Relaxed structures from a DFT study of these cases:
- a Si vacancy with added 2 H near the interface of Si3N4 on Si(001)
- a Si vacancy near the interface of Si3N4 on Si(001)

They can include metastable forms and reference structures, such as a clean host or a free molecule. Learned potentials proposed many of the starting structures, and made any amorphous part.

A periodic cell (H18N72Si162, charge +2), relaxed in HSE06:
252
Lattice="11.5491 0 0 0 11.5491 0 0.5542 0.4135 28.1478" pbc="T T T"
N 6.864 3.524 0.033
Si 6.566 8.939 0.049
N 11.41 5.008 0.105
N 6.546 10.626 0.124
H 0.083 5.982 0.265
N 4.044 3.944 0.461
N 4.151 0.211 0.574
Si 9.709 0.44 0.817
Si 9.93 4.532 0.988
Si 9.728 8.46 0.965
Si 2.49 3.463 1.148
Si 5.642 3.79 1.217
Si 2.543 11.514 1.242
Si 2.814 7.71 1.353
Si 5.635 11.396 1.419
Si 5.211 7.815 1.559
Si 9.96 2.345 2.233
Si 2.122 5.644 2.355
Si 9.77 6.368 2.377
Si 5.881 5.787 2.519
Si 9.63 10.179 2.499
Si 5.982 1.898 2.58
Si 2.157 9.625 2.591
Si 2.263 1.796 2.706
Si 5.71 9.657 2.943
Si 8.025 2.125 3.734
Si 0.175 6.018 3.713
Si 0.193 2.112 3.801
Si 7.87 6.015 3.776
Si 0.089 9.842 3.794
Si 3.959 5.739 3.894
Si 7.821 9.806 3.97
Si 4.137 1.898 4.063
Si 3.831 9.701 4.235
Si 7.911 4.041 5.122
Si 0.164 4.071 5.123
Si 0.147 0.187 5.213
Si 7.88 0.232 5.239
Si 0.144 7.874 5.17
Si 4.03 3.891 5.307
Si 3.93 7.658 5.328
Si 7.837 7.834 5.259
Si 3.988 0.089 5.506
Si 9.803 4.01 6.525
Si 9.788 0.135 6.625
Si 2.046 3.983 6.57
Si 6.001 3.983 6.566
Si 2.004 7.787 6.633
Si 5.908 7.779 6.613
Si 9.781 7.779 6.59
Si 5.995 0.14 6.697
Si 1.994 0.157 6.704
Si 9.78 2.117 7.936
Si 2.016 2.11 7.999
Si 5.949 2.103 7.991
Si 2.034 5.866 7.983
Si 5.937 5.867 7.978
Si 9.78 5.856 7.994
Si 2.039 9.713 7.981
Si 5.942 9.7 7.977
Si 9.766 9.703 7.958
Si 3.981 2.097 9.312
Si 7.872 2.115 9.337
Si 3.984 5.868 9.316
Si 3.991 9.705 9.308
Si 11.677 9.663 9.344
Si 11.659 2.11 9.359
Si 11.703 5.827 9.38
Si 7.829 5.851 9.365
Si 7.842 9.677 9.353
Si 3.974 11.666 10.59
Si 7.849 11.69 10.594
Si 11.644 11.658 10.577
Si 3.967 3.985 10.739
Si 7.837 7.748 10.748
Si 11.699 7.734 10.747
Si 3.986 7.769 10.697
Si 7.783 3.974 10.815
Si 11.731 3.965 10.831
Si 2.016 11.643 11.886
Si 9.751 11.637 11.948
Si 5.909 11.711 11.915
Si 9.755 4.039 12.104
Si 2.095 7.706 12.114
Si 5.88 7.72 12.101
Si 9.769 7.731 12.103
Si 2.149 3.919 12.237
Si 5.789 3.92 12.219
Si 9.729 2.026 13.247
Si 2.032 9.753 13.245
Si 5.95 9.786 13.205
Si 9.782 9.725 13.321
Si 2.14 1.842 13.434
Si 5.666 1.893 13.518
Si 5.827 5.848 13.631
Si 9.776 5.887 13.607
Si 2.135 5.853 13.665
Si 4.005 10.209 14.401
Si 7.764 2.015 14.514
Si 11.655 2.002 14.556
Si 7.835 9.672 14.618
Si 11.7 9.749 14.67
Si 7.788 5.834 14.937
Si 11.735 5.921 15.001
Si 3.763 0.99 15.058
Si 4.001 6.078 15.214
Si 7.97 11.68 15.807
Si 4.103 8.439 15.901
Si 11.609 11.716 15.95
Si 7.848 3.725 16.073
Si 11.711 3.777 16.065
Si 7.8 7.87 16.149
Si 11.822 7.999 16.238
H 9.6 9.846 17.12
Si 1.969 0.374 17.309
Si 9.715 0.686 17.306
Si 9.795 3.152 17.289
Si 9.75 8.362 17.325
Si 2.35 8.772 17.328
Si 3.982 4.35 17.422
Si 5.911 8.586 17.372
Si 6.467 11.733 17.518
Si 6.194 3.257 17.684
Si 1.768 3.363 17.74
N 6.048 10.215 18.118
N 2.166 10.383 18.154
N 1.619 1.698 18.447
N 6.372 1.57 18.495
N 2.776 7.48 18.456
N 5.615 7.507 18.699
N 9.807 4.009 18.87
N 1.28 4.595 18.918
H 11.588 7.267 18.851
N 6.699 4.363 18.962
H 6.448 7.079 19.084
H 5.892 10.148 19.12
N 4.016 5.095 19.222
Si 4.163 6.919 19.345
N 11.195 9.926 19.389
Si 9.982 11.179 19.419
Si 1.37 7.409 19.468
Si 9.869 8.754 19.634
Si 8.259 4.099 19.699
Si 1.309 10.233 19.723
Si 11.309 4.282 19.764
Si 0.821 1.415 20.044
N 10.72 0.919 20.197
Si 5.408 4.305 20.166
Si 2.401 4.94 20.239
N 8.843 10.12 20.174
Si 6.47 1.72 20.274
H 10.095 1.672 20.459
N 1.725 8.806 20.451
N 7.86 2.658 20.637
N 0.55 2.979 20.647
N 5.128 2.721 20.684
N 1.742 6.406 20.756
N 1.651 11.589 20.767
H 4.033 10.311 20.873
N 9.317 7.785 20.982
N 8.416 5.081 21.108
N 4.149 7.162 21.106
H 6.118 8.598 21.178
N 10.966 5.093 21.272
N 6.021 0.588 21.514
Si 2.587 7.782 21.484
N 5.763 5.162 21.588
H 6.557 5.787 21.558
Si 8.39 9.244 21.615
N 3.118 4.418 21.728
Si 9.623 6.188 21.707
N 6.655 9.273 21.712
N 4.021 10.434 21.884
Si 11.28 3.515 22.048
Si 8.354 3.617 22.016
Si 4.909 1.812 22.17
Si 4.285 5.735 22.192
Si 2.678 11.508 22.226
N 3.197 1.613 22.333
Si 5.73 10.599 22.317
N 9.824 2.784 22.373
H 11.6 8.814 22.537
Si 2.533 3.142 22.802
H 11.032 11.582 22.812
N 11.32 7.973 23.027
N 2.427 8.114 23.07
N 0.861 3.076 23.202
N 8.994 9.553 23.239
N 9.311 6.436 23.43
N 8.034 3.819 23.707
N 5.465 2.041 23.814
Si 9.841 8.099 23.843
N 2.109 10.869 23.78
N 10.906 11.542 23.819
N 8.247 0.958 23.868
Si 9.143 2.417 23.908
N 4.246 5.967 23.887
Si 1.131 7.448 23.91
N 6.081 10.837 24.013
N 1.399 5.807 24.066
H 4.442 7.935 24.243
Si 9.248 11.091 24.2
N 3.127 3.556 24.327
Si 2.685 9.279 24.294
Si 6.615 0.893 24.464
H 0.645 5.3 24.525
Si 8.419 5.335 24.498
Si 2.856 5.218 24.742
N 4.318 8.853 24.656
Si 12.025 2.772 24.832
Si 0.817 11.565 24.776
N 7.062 6.299 24.887
Si 5.511 5.653 25.015
N 10.322 2.539 25.058
Si 4.482 2.801 25.067
N 1.421 8.465 25.288
Si 5.578 9.775 25.296
N 1.326 1.507 25.519
N 10.119 8.418 25.552
N 5.241 4.154 25.776
N 11.978 4.116 25.883
N 8.814 10.841 25.863
N 9.136 4.887 26.021
N 11.915 10.732 26.143
N 6.587 1.014 26.198
N 3.94 1.738 26.308
Si 10.342 3.739 26.253
N 6.994 8.84 26.279
Si 11.682 9.057 26.252
Si 6.784 7.077 26.448
Si 8.831 9.23 26.363
N 2.83 5.344 26.476
N 4.752 10.584 26.513
N 5.202 6.527 26.551
Si 2.324 1.723 26.946
Si 5.045 0.633 27.006
H 4.055 10.037 26.998
Si 4.454 5.068 27.07
Si 8.005 11.934 27.052
Si 1.436 4.581 27.162
H 10.305 3.234 27.626
Si 8.589 5.074 27.692
N 7.799 6.577 27.693
Si 12.002 11.082 27.829
N 9.039 1.319 27.917
N 2.078 3.188 27.931
N 11.607 9.257 28.013
N 2.038 11.892 27.995
H 7.763 2.972 28.134
H 8.39 7.306 28.079
H 2.99 8.302 28.07
N 8.848 8.994 28.064

A periodic cell (H18N72Si162, charge +1, net moment 1 μB), relaxed in HSE06:
252
Lattice="11.5491 0 0 0 11.5491 0 0.5542 0.4135 28.1478" pbc="T T T"
N 6.873 3.522 0.035
Si 6.565 8.936 0.039
N 11.417 5.002 0.106
N 6.547 10.624 0.115
H 0.1 5.974 0.267
N 4.055 3.938 0.459
N 4.161 0.215 0.568
Si 9.713 0.441 0.812
Si 9.934 4.537 0.985
Si 9.728 8.461 0.965
Si 2.5 3.458 1.145
Si 5.653 3.793 1.218
Si 2.555 11.515 1.238
Si 2.838 7.713 1.362
Si 5.647 11.401 1.412
Si 5.233 7.82 1.57
Si 9.973 2.349 2.23
Si 2.144 5.646 2.358
Si 9.786 6.373 2.38
Si 5.905 5.791 2.528
Si 9.647 10.184 2.498
Si 6 1.903 2.583
Si 2.184 9.632 2.594
Si 2.281 1.798 2.708
Si 5.737 9.668 2.946
Si 8.046 2.135 3.743
Si 0.2 6.029 3.711
Si 0.213 2.126 3.799
Si 7.897 6.027 3.793
Si 0.116 9.86 3.788
Si 3.983 5.75 3.902
Si 7.848 9.819 3.982
Si 4.157 1.909 4.067
Si 3.859 9.716 4.24
Si 0.198 4.084 5.126
Si 7.948 4.052 5.14
Si 0.181 0.202 5.214
Si 0.189 7.893 5.158
Si 7.915 0.245 5.254
Si 4.062 3.904 5.317
Si 3.967 7.674 5.335
Si 7.881 7.851 5.28
Si 4.021 0.103 5.514
Si 9.85 4.029 6.543
Si 9.833 0.153 6.636
Si 2.079 4.002 6.581
Si 6.034 4.002 6.58
Si 2.038 7.811 6.636
Si 5.945 7.799 6.626
Si 9.851 7.81 6.596
Si 2.028 0.177 6.712
Si 6.029 0.158 6.708
Si 2.058 2.129 8.012
Si 5.992 2.121 8.004
Si 9.841 2.131 7.955
Si 2.074 5.894 7.988
Si 5.979 5.889 7.994
Si 9.857 5.891 7.998
Si 2.083 9.734 7.992
Si 5.987 9.72 7.993
Si 9.845 9.729 7.98
Si 4.024 2.121 9.325
Si 7.926 2.135 9.338
Si 4.015 5.902 9.329
Si 7.904 5.913 9.342
Si 4.03 9.729 9.323
Si 7.909 9.69 9.345
Si 11.72 2.125 9.397
Si 0.222 5.846 9.419
Si 0.204 9.708 9.398
Si 4.028 11.69 10.604
Si 7.937 11.694 10.577
Si 4.016 4.016 10.745
Si 4.015 7.8 10.723
Si 11.754 11.704 10.669
Si 7.907 4.04 10.758
Si 7.87 7.783 10.769
Si 11.743 7.761 10.78
Si 0.276 3.97 10.88
Si 5.991 11.717 11.87
Si 2.146 11.699 12.015
Si 9.814 11.656 11.974
Si 5.924 4.065 12.096
Si 9.833 4.058 12.124
Si 5.904 7.793 12.134
Si 9.799 7.758 12.125
Si 2.13 7.734 12.156
Si 2.254 3.894 12.326
Si 5.949 2.045 13.241
Si 9.857 2.044 13.271
Si 2.044 9.774 13.316
Si 5.955 9.86 13.267
Si 9.781 9.745 13.351
Si 5.862 5.895 13.629
Si 9.798 5.909 13.623
Si 2.375 1.84 13.67
Si 2.159 5.857 13.69
Si 7.876 2.03 14.505
Si 3.999 10.147 14.516
Si 11.772 1.968 14.613
Si 7.841 9.751 14.663
Si 11.68 9.77 14.713
Si 7.803 5.876 14.953
Si 11.749 5.912 15.021
Si 4.011 6.019 15.234
Si 3.76 0.647 15.76
Si 4.061 8.338 15.925
Si 7.818 11.744 15.888
Si 11.535 11.706 16.042
Si 7.832 3.754 16.059
Si 11.701 3.761 16.087
Si 7.737 7.918 16.163
Si 11.796 7.988 16.251
H 9.598 9.839 17.136
Si 5.911 0.33 17.212
Si 1.915 0.294 17.337
Si 9.602 0.682 17.31
Si 9.762 3.143 17.286
Si 9.709 8.349 17.319
Si 3.955 4.34 17.413
Si 2.311 8.743 17.357
Si 5.823 8.651 17.388
Si 6.158 3.27 17.662
Si 1.743 3.322 17.765
N 5.829 10.305 17.997
N 2.112 10.313 18.211
N 6.224 1.604 18.41
N 1.587 1.665 18.471
N 2.737 7.459 18.489
N 5.588 7.55 18.725
N 9.789 4.008 18.867
N 6.676 4.378 18.945
N 1.267 4.568 18.935
H 11.548 7.228 18.865
H 6.312 10.336 18.894
H 6.425 7.071 19.033
N 4 5.097 19.218
Si 4.144 6.923 19.355
N 11.135 9.91 19.413
Si 9.919 11.167 19.408
Si 1.325 7.378 19.492
Si 9.822 8.734 19.626
Si 8.232 4.088 19.678
Si 1.249 10.195 19.75
Si 11.287 4.261 19.767
Si 0.772 1.384 20.043
N 10.67 0.887 20.215
Si 6.406 1.706 20.181
Si 5.394 4.307 20.154
Si 2.391 4.929 20.239
N 8.771 10.09 20.153
H 10.049 1.655 20.439
N 1.648 8.768 20.493
N 7.814 2.635 20.595
N 0.507 2.948 20.649
N 5.098 2.728 20.673
N 1.708 6.374 20.777
N 1.598 11.56 20.788
H 4.013 10.309 20.853
N 9.292 7.767 20.989
H 6.15 8.72 21
N 8.389 5.055 21.1
N 4.111 7.144 21.116
N 10.938 5.072 21.277
N 5.986 0.579 21.467
H 6.522 5.804 21.545
Si 2.55 7.754 21.495
N 5.747 5.157 21.584
Si 8.362 9.229 21.614
N 3.101 4.402 21.731
Si 9.592 6.164 21.699
N 6.63 9.246 21.725
N 3.995 10.42 21.866
Si 11.248 3.492 22.044
Si 8.314 3.582 21.99
Si 4.893 1.804 22.139
Si 4.266 5.722 22.187
Si 2.655 11.493 22.213
N 3.179 1.597 22.325
Si 5.707 10.594 22.286
N 9.79 2.757 22.36
H 11.59 8.778 22.508
Si 2.513 3.125 22.792
H 11.024 11.575 22.807
N 11.311 7.962 23.037
N 2.417 8.094 23.084
N 0.837 3.065 23.2
N 8.975 9.539 23.239
N 9.293 6.422 23.425
N 8.011 3.804 23.695
N 5.45 2.028 23.795
Si 9.827 8.085 23.835
N 2.1 10.856 23.782
N 10.896 11.529 23.815
N 8.235 0.943 23.861
Si 9.122 2.408 23.897
N 4.23 5.951 23.885
Si 1.118 7.437 23.921
N 6.065 10.828 23.99
N 1.383 5.796 24.079
H 4.436 7.933 24.229
Si 9.237 11.078 24.189
N 3.107 3.538 24.323
Si 2.674 9.267 24.293
Si 6.6 0.881 24.444
H 0.626 5.284 24.524
Si 8.401 5.32 24.482
Si 2.844 5.201 24.738
N 4.307 8.841 24.663
Si 12.01 2.758 24.829
Si 0.808 11.551 24.77
N 7.049 6.288 24.881
N 10.304 2.531 25.048
Si 4.472 2.788 25.049
Si 5.498 5.642 25.006
N 1.414 8.453 25.298
Si 5.569 9.772 25.278
N 1.313 1.495 25.521
N 10.111 8.406 25.55
N 5.233 4.139 25.766
N 11.965 4.095 25.893
N 8.811 10.832 25.857
N 9.124 4.88 26.01
N 11.907 10.724 26.142
N 6.584 1.005 26.183
Si 10.325 3.727 26.245
N 3.936 1.727 26.299
N 6.99 8.832 26.276
Si 11.673 9.049 26.251
Si 6.776 7.067 26.438
Si 8.827 9.221 26.357
N 2.827 5.325 26.474
N 5.196 6.513 26.548
N 4.756 10.577 26.508
Si 2.321 1.713 26.94
Si 5.046 0.628 26.996
H 4.051 10.032 26.983
Si 8.004 11.928 27.038
Si 4.453 5.052 27.062
Si 1.432 4.566 27.162
H 10.271 3.231 27.621
Si 8.591 5.075 27.682
N 7.793 6.574 27.684
Si 12.003 11.076 27.825
N 9.038 1.309 27.912
N 2.081 3.177 27.935
N 11.606 9.252 28.014
N 2.042 11.884 27.995
H 7.771 2.97 28.135
H 8.383 7.305 28.069
H 3.017 8.308 28.078
N 8.848 8.99 28.062

A periodic cell (H18N72Si162), relaxed in HSE06:
252
Lattice="11.5491 0 0 0 11.5491 0 0.5542 0.4135 28.1478" pbc="T T T"
N 6.862 3.541 0.021
Si 6.553 8.952 0.036
N 11.405 5.022 0.099
N 6.543 10.638 0.119
H 0.089 5.994 0.254
N 4.037 3.951 0.453
N 4.148 0.231 0.575
Si 9.704 0.455 0.792
Si 9.922 4.564 0.98
Si 9.713 8.471 0.955
Si 2.485 3.473 1.136
Si 5.638 3.809 1.2
Si 2.541 11.528 1.237
Si 2.821 7.736 1.339
Si 5.637 11.418 1.409
Si 5.212 7.842 1.556
Si 9.964 2.374 2.203
Si 2.13 5.67 2.332
Si 9.774 6.4 2.366
Si 5.886 5.813 2.498
Si 9.633 10.207 2.472
Si 5.989 1.927 2.561
Si 2.17 9.648 2.582
Si 2.27 1.819 2.696
Si 5.718 9.687 2.932
Si 8.035 2.174 3.704
Si 0.193 6.066 3.683
Si 0.202 2.166 3.769
Si 7.875 6.058 3.754
Si 0.101 9.892 3.761
Si 3.969 5.78 3.874
Si 7.831 9.856 3.947
Si 4.15 1.943 4.045
Si 3.844 9.746 4.224
Si 0.189 4.125 5.092
Si 7.935 4.091 5.097
Si 0.176 7.928 5.127
Si 0.17 0.245 5.171
Si 7.898 0.289 5.203
Si 7.859 7.887 5.225
Si 4.054 3.94 5.29
Si 3.956 7.704 5.307
Si 4.011 0.14 5.486
Si 2.069 4.044 6.546
Si 6.031 4.046 6.543
Si 9.835 4.081 6.491
Si 9.817 7.849 6.532
Si 9.816 0.212 6.57
Si 2.027 7.849 6.6
Si 5.94 7.843 6.584
Si 2.014 0.22 6.668
Si 6.024 0.205 6.666
Si 9.822 2.186 7.891
Si 5.985 5.939 7.949
Si 9.824 5.946 7.94
Si 2.071 9.78 7.943
Si 5.985 9.769 7.942
Si 9.816 9.785 7.876
Si 2.046 2.17 7.968
Si 5.991 2.166 7.962
Si 2.065 5.936 7.952
Si 4.02 2.171 9.271
Si 7.927 2.19 9.295
Si 11.692 2.185 9.326
Si 11.73 5.93 9.341
Si 4.026 5.963 9.271
Si 7.896 5.951 9.319
Si 4.028 9.788 9.262
Si 7.921 9.755 9.272
Si 11.698 9.755 9.287
Si 7.936 0.197 10.524
Si 11.695 0.184 10.548
Si 4.027 0.195 10.553
Si 4.017 4.076 10.671
Si 7.87 4.071 10.748
Si 4.032 7.869 10.656
Si 7.912 7.864 10.689
Si 11.731 7.852 10.699
Si 11.758 4.062 10.769
Si 6.007 0.223 11.822
Si 2.069 0.209 11.859
Si 9.81 11.68 11.929
Si 5.963 7.865 12.02
Si 2.172 4.108 12.134
Si 5.888 4.099 12.093
Si 9.816 4.077 12.091
Si 9.819 7.782 12.085
Si 2.121 7.868 12.053
Si 5.981 9.902 13.208
Si 5.861 2.05 13.286
Si 2.167 2.051 13.304
Si 9.821 2.052 13.255
Si 9.851 9.769 13.318
Si 2.134 9.896 13.263
Si 5.837 6.022 13.508
Si 9.818 5.915 13.6
Si 2.204 6.036 13.56
Si 7.844 2.015 14.499
Si 4.084 10.471 14.472
Si 11.755 2.042 14.57
Si 7.887 9.68 14.598
Si 4.023 1.429 14.673
Si 11.782 9.809 14.67
Si 7.772 5.817 14.869
Si 11.815 5.963 14.959
Si 4.044 6.215 15.069
Si 4.126 8.561 15.834
Si 8.047 11.665 15.814
Si 11.829 11.749 15.987
Si 7.768 3.694 16.083
Si 11.705 3.817 16.078
Si 7.821 7.83 16.097
Si 0.336 8.028 16.223
Si 3.784 2.17 16.963
H 9.61 9.826 17.118
Si 9.847 0.689 17.285
Si 9.761 3.163 17.262
Si 9.774 8.337 17.278
Si 5.921 8.464 17.347
Si 2.413 8.765 17.371
Si 2.103 0.38 17.559
Si 6.693 11.527 17.647
Si 6.163 2.909 17.704
Si 1.657 3.15 17.794
N 6.2 10.023 18.185
N 2.179 10.32 18.285
N 2.793 7.457 18.479
N 6.596 1.341 18.63
N 1.3 1.571 18.605
N 5.622 7.326 18.624
H 6.386 6.675 18.76
H 11.609 7.213 18.835
N 9.761 3.957 18.878
N 6.602 4.154 18.921
N 1.298 4.452 18.951
H 6.186 9.899 19.195
Si 4.167 6.782 19.33
N 3.99 5.045 19.394
N 11.146 9.908 19.438
Si 1.384 7.354 19.473
Si 9.929 11.16 19.458
Si 9.827 8.724 19.596
Si 8.191 4.013 19.693
Si 11.286 4.215 19.776
Si 1.263 10.17 19.792
Si 5.315 4.205 20.146
N 8.751 10.068 20.111
Si 0.626 1.326 20.19
Si 2.45 4.87 20.227
Si 6.49 1.631 20.355
N 10.545 0.8 20.46
N 1.668 8.733 20.506
H 9.919 1.551 20.734
N 5.089 2.597 20.67
N 7.825 2.628 20.727
N 0.416 2.912 20.716
N 1.755 6.334 20.748
H 3.978 10.216 20.917
N 1.545 11.522 20.87
N 9.284 7.769 20.966
N 8.358 5.068 21.071
N 4.173 7.138 21.132
N 10.926 5.092 21.262
H 6.045 8.477 21.313
H 6.519 5.669 21.537
Si 2.593 7.707 21.49
N 6.014 0.531 21.599
N 5.75 5.016 21.614
Si 8.34 9.213 21.578
Si 9.573 6.169 21.667
N 6.605 9.23 21.71
N 3.066 4.351 21.781
N 3.979 10.401 21.918
Si 8.276 3.649 22.049
Si 11.224 3.543 22.089
Si 4.857 1.759 22.181
Si 4.279 5.665 22.17
Si 5.688 10.547 22.343
Si 2.629 11.465 22.259
N 3.148 1.564 22.385
N 9.761 2.854 22.443
H 11.589 8.746 22.458
Si 2.484 3.104 22.836
H 11.006 11.583 22.809
N 11.298 7.96 23.025
N 2.409 8.072 23.081
N 0.806 3.063 23.238
N 8.964 9.554 23.207
N 9.263 6.435 23.402
N 5.425 2.021 23.824
N 7.954 3.838 23.751
Si 9.81 8.099 23.809
N 2.083 10.833 23.822
N 10.88 11.542 23.819
N 8.211 0.96 23.872
Si 9.076 2.44 23.944
N 4.227 5.933 23.879
Si 1.1 7.422 23.904
N 6.048 10.805 24.039
N 1.363 5.783 24.08
Si 9.219 11.091 24.177
H 4.417 7.911 24.266
Si 2.654 9.238 24.3
N 3.081 3.526 24.363
Si 6.576 0.872 24.455
H 0.615 5.275 24.546
Si 8.387 5.356 24.495
Si 2.833 5.199 24.73
N 4.286 8.823 24.691
Si 0.787 11.545 24.779
Si 11.967 2.748 24.855
N 7.033 6.316 24.895
Si 5.488 5.643 25.006
N 10.26 2.528 25.1
Si 4.457 2.792 25.071
N 1.386 8.429 25.295
Si 5.541 9.758 25.318
N 1.283 1.489 25.537
N 10.085 8.41 25.533
N 5.224 4.144 25.78
N 8.791 10.837 25.848
N 11.941 4.095 25.907
N 9.125 4.928 26.02
N 11.885 10.712 26.145
N 6.564 1.007 26.195
Si 11.653 9.038 26.243
N 3.917 1.726 26.314
Si 10.301 3.751 26.265
N 6.966 8.841 26.291
Si 8.809 9.228 26.346
N 2.808 5.339 26.471
Si 6.75 7.078 26.451
N 4.732 10.571 26.543
N 5.173 6.522 26.55
Si 2.301 1.718 26.943
Si 5.028 0.629 27.006
H 4.012 10.044 27.014
Si 7.991 11.936 27.033
Si 4.431 5.065 27.059
Si 1.418 4.578 27.158
H 10.237 3.271 27.646
Si 8.579 5.103 27.688
N 7.765 6.591 27.703
Si 11.99 11.071 27.822
N 9.028 1.323 27.897
N 2.064 3.188 27.933
N 11.596 9.244 28.01
N 2.026 11.887 27.998
H 7.757 2.989 28.115
H 8.359 7.326 28.074
H 2.998 8.34 28.057
N 8.835 9 28.053
